Relaxed surfaces of MoAs (P-6m2)

Miller indices refer to the conventional cell with roughly a = 3.4 Å, c = 3.3 Å. A slab's termination, or an adsorbate's site, needn't be the most stable one. Unless it was free, the lattice is the bulk crystal's, which may come from another functional.

A (10-11) slab with C added as an adsorbate (16 As, 1 C and 16 Mo atoms), relaxed in RPBE with the first 16 atoms held:
33
Lattice="-2.3926 6.3148 0 -9.5295 0 0 0 0 21.5666" pbc="T T F"
As -9.71 1.735 5.939
As -4.945 1.735 5.939
As -10.912 4.894 5.956
As -6.147 4.894 5.956
Mo -7.395 0.809 6.604
Mo -2.63 0.809 6.604
Mo -8.589 3.967 6.603
Mo -3.824 3.967 6.603
As -7.168 2.7 8.246
As -2.403 2.7 8.246
As -8.364 5.858 8.246
As -3.599 5.858 8.246
Mo -9.55 1.798 8.614
Mo -4.785 1.798 8.614
Mo -10.746 4.955 8.614
Mo -5.982 4.955 8.614
As -3.515 0.464 10.442
As -8.369 0.416 10.53
As -9.529 3.607 10.457
As -4.822 3.614 10.451
Mo -3.592 5.764 10.848
Mo -7.156 2.658 10.894
Mo -2.501 2.787 10.876
Mo -8.336 5.886 10.871
Mo -3.441 0.901 12.829
As -7.306 4.456 12.838
Mo -4.493 3.44 12.895
Mo -9.94 3.929 12.883
As -6.048 1.274 13.024
C -2.415 2.733 12.972
Mo -10.627 6.077 12.961
As -3.652 5.978 13.403
As -2.44 3.925 14.59

A (10-11) slab with O added as an adsorbate (16 As, 16 Mo and 1 O atoms), relaxed in RPBE with the first 16 atoms held:
33
Lattice="-2.3926 6.3148 0 -9.5295 0 0 0 0 21.5666" pbc="T T F"
As -9.71 1.735 5.939
As -4.945 1.735 5.939
As -10.912 4.894 5.956
As -6.147 4.894 5.956
Mo -7.395 0.809 6.604
Mo -2.63 0.809 6.604
Mo -8.589 3.967 6.603
Mo -3.824 3.967 6.603
As -7.168 2.7 8.246
As -2.403 2.7 8.246
As -8.364 5.858 8.246
As -3.599 5.858 8.246
Mo -9.55 1.798 8.614
Mo -4.785 1.798 8.614
Mo -10.746 4.955 8.614
Mo -5.982 4.955 8.614
As -8.348 0.453 10.413
As -9.539 3.601 10.413
As -4.811 3.592 10.44
As -3.583 0.448 10.471
Mo -7.185 2.691 10.85
Mo -2.426 2.72 10.899
Mo -3.605 5.827 10.899
Mo -8.347 5.865 10.894
As -1.042 1.41 12.749
Mo -8.147 0.108 12.791
Mo -9.62 3.991 12.791
As -5.972 1.366 12.945
Mo -4.833 3.585 12.856
As -7.158 4.492 12.941
As -2.561 4.447 13.093
Mo -3.44 0.501 13.214
O -3.349 0.532 14.911

A (10-11) slab with O added as an adsorbate (16 As, 16 Mo and 1 O atoms), relaxed in RPBE with the first 16 atoms held:
33
Lattice="-2.3926 6.3148 0 -9.5295 0 0 0 0 21.5666" pbc="T T F"
As -9.71 1.735 5.939
As -4.945 1.735 5.939
As -10.912 4.894 5.956
As -6.147 4.894 5.956
Mo -7.395 0.809 6.604
Mo -2.63 0.809 6.604
Mo -8.589 3.967 6.603
Mo -3.824 3.967 6.603
As -7.168 2.7 8.246
As -2.403 2.7 8.246
As -8.364 5.858 8.246
As -3.599 5.858 8.246
Mo -9.55 1.798 8.614
Mo -4.785 1.798 8.614
Mo -10.746 4.955 8.614
Mo -5.982 4.955 8.614
As -8.315 0.461 10.413
As -9.577 3.592 10.435
As -3.578 0.448 10.458
As -4.777 3.605 10.456
Mo -2.413 2.696 10.858
Mo -7.186 2.771 10.855
Mo -8.333 5.796 10.86
Mo -3.603 5.853 10.872
As -6.081 1.32 12.729
Mo -8.341 0.439 12.827
As -1.1 1.409 12.846
Mo -9.423 3.675 12.837
Mo -4.623 3.456 12.949
As -2.301 4.528 12.861
Mo -3.558 0.681 12.954
As -7.02 4.574 12.969
O -3.818 2.166 14.168

A (10-11) slab (16 As and 16 Mo atoms), relaxed in RPBE with the first 16 atoms held:
32
Lattice="-2.3926 6.3148 0 -9.5295 0 0 0 0 21.5666" pbc="T T F"
As -9.71 1.735 5.939
As -4.945 1.735 5.939
As -10.912 4.894 5.956
As -6.147 4.894 5.956
Mo -7.395 0.809 6.604
Mo -2.63 0.809 6.604
Mo -8.589 3.967 6.603
Mo -3.824 3.967 6.603
As -7.168 2.7 8.246
As -2.403 2.7 8.246
As -8.364 5.858 8.246
As -3.599 5.858 8.246
Mo -9.55 1.798 8.614
Mo -4.785 1.798 8.614
Mo -10.746 4.955 8.614
Mo -5.982 4.955 8.614
As -8.35 0.47 10.419
As -3.572 0.452 10.435
As -9.531 3.588 10.419
As -4.785 3.602 10.436
Mo -7.162 2.703 10.862
Mo -2.4 2.714 10.909
Mo -8.387 5.85 10.889
Mo -3.587 5.848 10.909
Mo -8.099 0.114 12.795
Mo -3.442 0.499 12.831
Mo -4.799 3.603 12.845
Mo -9.581 4.017 12.795
As -1.053 1.406 12.88
As -5.893 1.335 12.998
As -7.122 4.569 12.999
As -2.539 4.454 13.103
